Relaxed surfaces of Li7Ti16N24 (Pmmm)

Miller indices refer to the conventional cell with roughly a = 5.9 Å, b = 9.1 Å, c = 8.2 Å. A slab's termination, or an adsorbate's site, needn't be the most stable one. Unless it was free, the lattice is the bulk crystal's, which may come from another functional.

A (001) slab (7 Li, 24 N and 16 Ti atoms), relaxed in r2SCAN with the first 23 atoms held:
47
Lattice="5.9522 0 0 0 9.1037 0 0 0 20.883" pbc="T T F"
N 0 0 9.382
N 2.976 0 9.422
Ti 1.477 1.468 9.434
Ti 4.475 1.468 9.434
N 0 2.855 9.409
N 2.976 2.861 9.402
Li 1.495 4.552 9.4
Li 4.458 4.552 9.4
N 0 6.249 9.409
N 2.976 6.243 9.402
Ti 1.477 7.636 9.434
Ti 4.475 7.636 9.434
Li 2.976 0 11.457
N 1.505 1.727 11.457
N 4.447 1.727 11.457
Ti 0 3.07 11.457
Ti 2.976 3.083 11.457
N 1.482 4.552 11.457
N 4.47 4.552 11.457
Ti 0 6.034 11.457
Ti 2.976 6.021 11.457
N 1.505 7.377 11.457
N 4.447 7.377 11.457
Li 0 0 7.281
Li 2.976 0 7.301
N 1.486 4.552 7.303
N 4.466 4.552 7.303
N 1.486 1.755 7.4
N 4.466 1.755 7.4
N 1.486 7.349 7.4
N 4.466 7.349 7.4
Ti 0 3.048 7.486
Ti 2.976 3.044 7.494
Ti 0 6.056 7.486
Ti 2.976 6.059 7.494
Ti 1.476 1.479 13.358
Ti 4.476 1.479 13.358
N 0 2.792 13.447
N 0 6.312 13.447
Ti 1.476 7.625 13.358
Ti 4.476 7.625 13.358
N 2.976 0 13.515
N 2.976 2.781 13.472
N 2.976 6.323 13.472
N 0 0 13.645
Li 1.49 4.552 13.576
Li 4.462 4.552 13.576

A (001) slab (7 Li, 24 N and 16 Ti atoms), relaxed in r2SCAN with the first 24 atoms held:
47
Lattice="5.9522 0 0 0 9.1037 0 0 0 20.883" pbc="T T F"
Li 0 0 6.031
Li 2.976 0 6.051
N 1.486 1.755 6.15
N 4.466 1.755 6.15
N 1.486 4.552 6.053
N 4.466 4.552 6.053
N 1.486 7.349 6.15
N 4.466 7.349 6.15
Ti 0 3.048 6.236
Ti 2.976 3.044 6.244
Ti 0 6.056 6.236
Ti 2.976 6.059 6.244
N 0 0 8.132
N 2.976 0 8.172
Ti 1.477 1.468 8.184
Ti 4.475 1.468 8.184
N 0 2.855 8.159
N 2.976 2.861 8.152
Li 1.495 4.552 8.15
Li 4.458 4.552 8.15
N 0 6.249 8.159
N 2.976 6.243 8.152
Ti 1.477 7.636 8.184
Ti 4.475 7.636 8.184
Li 2.976 0 10.204
N 1.505 1.708 10.235
N 4.447 1.708 10.235
N 1.505 7.396 10.235
N 4.447 7.396 10.235
Ti 0 3.096 10.297
Ti 2.976 3.107 10.309
N 1.484 4.552 10.252
N 4.468 4.552 10.252
Ti 0 6.008 10.297
Ti 2.976 5.996 10.309
Ti 1.476 1.463 12.126
Ti 4.477 1.463 12.126
Ti 1.476 7.641 12.126
Ti 4.477 7.641 12.126
N 0 2.797 12.23
N 0 6.307 12.23
N 2.976 0 12.294
N 2.976 2.788 12.252
N 2.976 6.316 12.252
N 0 0 12.42
Li 1.489 4.552 12.392
Li 4.464 4.552 12.392

A (001) slab (7 Li, 24 N and 16 Ti atoms), relaxed in r2SCAN with the first 23 atoms held:
47
Lattice="5.9522 0 0 0 9.1037 0 0 0 20.883" pbc="T T F"
N 0 0 5.988
N 2.976 0 6.118
Li 1.49 4.552 6.057
Li 4.462 4.552 6.057
N 0 2.792 6.186
N 2.976 2.781 6.161
N 0 6.312 6.186
N 2.976 6.323 6.161
Ti 1.476 1.479 6.275
Ti 4.476 1.479 6.275
Ti 1.476 7.625 6.275
Ti 4.476 7.625 6.275
Li 2.976 0 8.176
N 1.505 1.727 8.176
N 4.447 1.727 8.176
Ti 0 3.07 8.176
Ti 2.976 3.083 8.176
N 1.482 4.552 8.176
N 4.47 4.552 8.176
Ti 0 6.034 8.176
Ti 2.976 6.021 8.176
N 1.505 7.377 8.176
N 4.447 7.377 8.176
N 2.976 0 10.248
Li 1.488 4.552 10.225
Li 4.464 4.552 10.225
N 0 0 10.302
Ti 1.476 1.442 10.284
Ti 4.476 1.442 10.284
N 0 2.876 10.261
N 2.976 2.882 10.262
N 0 6.228 10.261
N 2.976 6.221 10.262
Ti 1.476 7.661 10.284
Ti 4.476 7.661 10.284
Ti 0 3.063 12.168
Ti 2.976 3.06 12.157
Ti 0 6.041 12.168
Ti 2.976 6.044 12.157
N 1.488 1.748 12.255
N 4.465 1.748 12.255
N 1.488 7.356 12.255
N 4.465 7.356 12.255
Li 0 0 12.411
Li 2.976 0 12.39
N 1.486 4.552 12.363
N 4.466 4.552 12.363

A (001) slab with Cl added as an adsorbate (1 Cl, 7 Li, 24 N and 16 Ti atoms), relaxed in r2SCAN with the first 23 atoms held:
48
Lattice="5.9522 0 0 0 9.1037 0 0 0 20.883" pbc="T T F"
N 0 0 5.988
N 2.976 0 6.118
Li 1.49 4.552 6.057
Li 4.462 4.552 6.057
N 0 2.792 6.186
N 2.976 2.781 6.161
N 0 6.312 6.186
N 2.976 6.323 6.161
Ti 1.476 1.479 6.275
Ti 4.476 1.479 6.275
Ti 1.476 7.625 6.275
Ti 4.476 7.625 6.275
Li 2.976 0 8.176
N 1.505 1.727 8.176
N 4.447 1.727 8.176
Ti 0 3.07 8.176
Ti 2.976 3.083 8.176
N 1.482 4.552 8.176
N 4.47 4.552 8.176
Ti 0 6.034 8.176
Ti 2.976 6.021 8.176
N 1.505 7.377 8.176
N 4.447 7.377 8.176
N 2.976 0.012 10.25
N 0 2.876 10.249
N 2.976 2.872 10.25
Li 1.452 4.601 10.239
Li 4.5 4.601 10.239
N 0 6.254 10.233
Ti 1.486 1.418 10.282
Ti 4.466 1.418 10.282
N 2.976 6.208 10.259
Ti 1.44 7.61 10.299
Ti 4.512 7.61 10.299
N 0 9.093 10.327
Ti 0 3.079 12.153
Ti 2.976 3.073 12.152
Ti 2.976 6.04 12.167
N 1.486 1.755 12.252
N 4.466 1.755 12.252
N 1.492 4.54 12.32
N 4.46 4.54 12.32
N 1.512 7.349 12.258
N 4.441 7.349 12.258
Li 2.976 9.08 12.428
Li 0 0.026 12.47
Ti 0 6.066 12.506
Cl 0 6.124 14.803

A (001) slab with Cl added as an adsorbate (1 Cl, 7 Li, 24 N and 16 Ti atoms), relaxed in r2SCAN with the first 24 atoms held:
48
Lattice="5.9522 0 0 0 9.1037 0 0 0 20.883" pbc="T T F"
Li 0 0 6.031
Li 2.976 0 6.051
N 1.486 1.755 6.15
N 4.466 1.755 6.15
N 1.486 4.552 6.053
N 4.466 4.552 6.053
N 1.486 7.349 6.15
N 4.466 7.349 6.15
Ti 0 3.048 6.236
Ti 2.976 3.044 6.244
Ti 0 6.056 6.236
Ti 2.976 6.059 6.244
N 0 0 8.132
N 2.976 0 8.172
Ti 1.477 1.468 8.184
Ti 4.475 1.468 8.184
N 0 2.855 8.159
N 2.976 2.861 8.152
Li 1.495 4.552 8.15
Li 4.458 4.552 8.15
N 0 6.249 8.159
N 2.976 6.243 8.152
Ti 1.477 7.636 8.184
Ti 4.475 7.636 8.184
Li 2.915 0.07 10.216
N 1.51 1.737 10.211
N 4.452 1.695 10.23
N 1.501 7.399 10.218
N 4.447 7.388 10.223
Ti 0.055 3.04 10.304
Ti 2.953 3.067 10.312
N 1.486 4.547 10.27
N 4.466 4.566 10.25
Ti 2.984 5.978 10.298
Ti 5.94 5.98 10.292
Ti 4.486 1.466 12.127
Ti 1.466 7.67 12.104
Ti 4.467 7.651 12.12
N 3.018 2.796 12.248
N 5.936 2.795 12.238
N 0 6.321 12.226
N 2.972 6.331 12.242
N 2.982 9.102 12.265
Li 4.473 4.516 12.43
N 5.951 9.097 12.359
Ti 1.491 1.508 12.472
Li 1.492 4.59 12.453
Cl 1.519 1.584 14.772

A (001) slab (7 Li, 24 N and 16 Ti atoms), relaxed in HSE06+D4 with the first 23 atoms held:
47
Lattice="5.9522 0 0 0 9.1037 0 0 0 20.883" pbc="T T F"
N 0 0 5.988
N 2.976 0 6.118
Li 1.49 4.552 6.057
Li 4.462 4.552 6.057
N 0 2.792 6.186
N 2.976 2.781 6.161
N 0 6.312 6.186
N 2.976 6.323 6.161
Ti 1.476 1.479 6.275
Ti 4.476 1.479 6.275
Ti 1.476 7.625 6.275
Ti 4.476 7.625 6.275
Li 2.976 0 8.176
N 1.505 1.727 8.176
N 4.447 1.727 8.176
Ti 0 3.07 8.176
Ti 2.976 3.083 8.176
N 1.482 4.552 8.176
N 4.47 4.552 8.176
Ti 0 6.034 8.176
Ti 2.976 6.021 8.176
N 1.505 7.377 8.176
N 4.447 7.377 8.176
N 2.976 0 10.224
N 0 2.859 10.222
N 2.976 2.868 10.222
Li 1.489 4.552 10.194
Li 4.464 4.552 10.194
N 0 6.244 10.222
N 2.976 6.236 10.222
N 0 0 10.276
Ti 1.475 1.438 10.253
Ti 4.477 1.438 10.253
Ti 1.475 7.666 10.253
Ti 4.477 7.666 10.253
Ti 0 3.066 12.108
Ti 2.976 3.063 12.096
Ti 0 6.038 12.108
Ti 2.976 6.041 12.096
N 1.488 1.767 12.199
N 4.464 1.767 12.199
N 1.488 7.337 12.199
N 4.464 7.337 12.199
Li 2.976 0 12.335
N 1.486 4.552 12.288
N 4.467 4.552 12.288
Li 0 0 12.354

A (001) slab with Cl added as an adsorbate (1 Cl, 7 Li, 24 N and 16 Ti atoms), relaxed in HSE06+D4 with the first 23 atoms held:
48
Lattice="5.9522 0 0 0 9.1037 0 0 0 20.883" pbc="T T F"
N 0 0 5.988
N 2.976 0 6.118
Li 1.49 4.552 6.057
Li 4.462 4.552 6.057
N 0 2.792 6.186
N 2.976 2.781 6.161
N 0 6.312 6.186
N 2.976 6.323 6.161
Ti 1.476 1.479 6.275
Ti 4.476 1.479 6.275
Ti 1.476 7.625 6.275
Ti 4.476 7.625 6.275
Li 2.976 0 8.176
N 1.505 1.727 8.176
N 4.447 1.727 8.176
Ti 0 3.07 8.176
Ti 2.976 3.083 8.176
N 1.482 4.552 8.176
N 4.47 4.552 8.176
Ti 0 6.034 8.176
Ti 2.976 6.021 8.176
N 1.505 7.377 8.176
N 4.447 7.377 8.176
N 2.976 0.013 10.223
Ti 1.484 1.415 10.243
Ti 4.468 1.415 10.243
N 0 2.858 10.207
N 2.976 2.855 10.208
Li 1.452 4.609 10.198
Li 4.5 4.609 10.198
N 2.976 6.225 10.214
N 0 6.266 10.202
Ti 1.442 7.619 10.256
Ti 4.51 7.619 10.256
N 0 9.094 10.295
Ti 0 3.081 12.088
Ti 2.976 3.079 12.084
Ti 2.976 6.038 12.1
N 1.484 1.778 12.192
N 4.468 1.778 12.192
N 1.495 4.538 12.231
N 4.457 4.538 12.231
N 1.516 7.33 12.194
N 4.437 7.33 12.194
Li 0 0.027 12.405
Ti 0 6.06 12.395
Li 2.976 9.056 12.36
Cl 0 6.084 14.69
